Relaxed point defects in YCo3B2 (P6/mmm)

Each is one defect in a periodic cell, named by the atoms that it adds and removes. Nearby atoms may have rearranged, and its site needn't be the most stable one. Unless it was free, the lattice is the bulk crystal's, which may come from another functional.

One interstitial C atom (B8CCo12Y4, net moment 0.3 μB), relaxed in r2SCAN with the lattice free:
25
Lattice="-5.0362 -0.0038 -3.0633 0 0 -6.1266 -0.007 -8.5412 15.3165" pbc="T T T"
Co -2.465 -0.045 -4.43
B -4.699 -2.66 -3.099
C -1.614 -1.691 -3.099
B -3.155 -1.625 -3.099
Co -2.465 -0.045 -1.768
Co -3.773 -2.142 -1.302
Co -1.186 -2.128 -1.309
B -2.483 -1.197 -0.036
Co -3.774 -2.142 1.23
Co -1.186 -2.128 1.238
Co -4.988 -4.248 1.48
B -4.985 -5.632 3.028
Y -2.477 -4.274 3.028
B -0.243 -2.646 3.028
Co -3.72 -6.404 4.545
Co -4.988 -4.248 4.575
B -2.471 -7.086 6.091
B -4.991 -5.643 6.091
Y -2.455 -4.332 6.091
Co -3.72 -6.404 7.637
Co -1.217 -6.404 7.636
Y -4.908 -8.425 9.154
Y -0.039 -8.424 9.154
B -2.471 -7.323 9.154
Co -1.217 -6.404 10.672
